Relaxed crystal structures

CaSn2Cl6 (R-3m), relaxed in r2SCAN+rVV10:
{"group": "R-3m", "cell": {"a": 4.185, "c": 51.26}, "sites": [["Ca", "3a", 0, 0, 0], ["Sn", "6c", 0, 0, 0.4433], ["Cl", "6c", 0, 0, 0.0804], ["Cl", "6c", 0, 0, 0.1938], ["Cl", "6c", 0, 0, 0.3072]]}

Na2SnCl6 (P-31m), relaxed in r2SCAN+rVV10:
{"group": "P-31m", "cell": {"a": 6.553, "c": 5.924}, "sites": [["Sn", "1a", 0, 0, 0], ["Na", "2d", "1/3", "2/3", 0.5], ["Cl", "6k", 0.3097, 0, 0.232]]}

MgSnCl6 (P312), relaxed in r2SCAN+rVV10:
{"group": "P312", "cell": {"a": 6.266, "c": 5.965}, "sites": [["Sn", "1a", 0, 0, 0], ["Mg", "1c", "1/3", "2/3", 0], ["Cl", "6l", 0.3131, 0.3277, 0.2355]]}

MgSnCl6 (R-3), relaxed in r2SCAN+rVV10:
{"group": "R-3", "cell": {"a": 6.152, "c": 16.927}, "sites": [["Sn", "3a", 0, 0, 0], ["Mg", "3b", 0, 0, 0.5], ["Cl", "18f", 0.328, 0.3267, 0.0828]]}

SnCl4 (P21/c), relaxed in r2SCAN+rVV10:
{"group": "P2_1/c", "cell": {"a": 7.218, "b": 6.205, "c": 6.787, "beta": 121.68}, "sites": [["Sn", "2a", 0, 0, 0], ["Cl", "4e", 0.152, 0.3258, 0.2726], ["Cl", "4e", 0.3386, 0.8411, 0.2248]]}

HgSnCl6 (R-3), relaxed in r2SCAN+rVV10:
{"group": "R-3", "cell": {"a": 6.277, "c": 17.39}, "sites": [["Sn", "3a", 0, 0, 0], ["Hg", "3b", 0, 0, 0.5], ["Cl", "18f", 0.3306, 0.3117, 0.0803]]}

CdSnCl6 (R-3), relaxed in r2SCAN+rVV10:
{"group": "R-3", "cell": {"a": 6.245, "c": 17.284}, "sites": [["Sn", "3a", 0, 0, 0], ["Cd", "3b", 0, 0, 0.5], ["Cl", "18f", 0.3296, 0.3156, 0.0809]]}

HgSnCl6 (P312), relaxed in r2SCAN+rVV10:
{"group": "P312", "cell": {"a": 6.247, "c": 5.839}, "sites": [["Sn", "1a", 0, 0, 0], ["Hg", "1d", "1/3", "2/3", 0.5], ["Cl", "6l", 0.3328, 0.314, 0.2386]]}

CdSnCl6 (P312), relaxed in r2SCAN+rVV10:
{"group": "P312", "cell": {"a": 6.209, "c": 5.796}, "sites": [["Sn", "1a", 0, 0, 0], ["Cd", "1d", "1/3", "2/3", 0.5], ["Cl", "6l", 0.333, 0.3173, 0.2406]]}

ZnSnCl6 (P312), relaxed in r2SCAN+rVV10:
{"group": "P312", "cell": {"a": 6.044, "c": 5.608}, "sites": [["Sn", "1a", 0, 0, 0], ["Zn", "1d", "1/3", "2/3", 0.5], ["Cl", "6l", 0.3373, 0.3324, 0.2497]]}
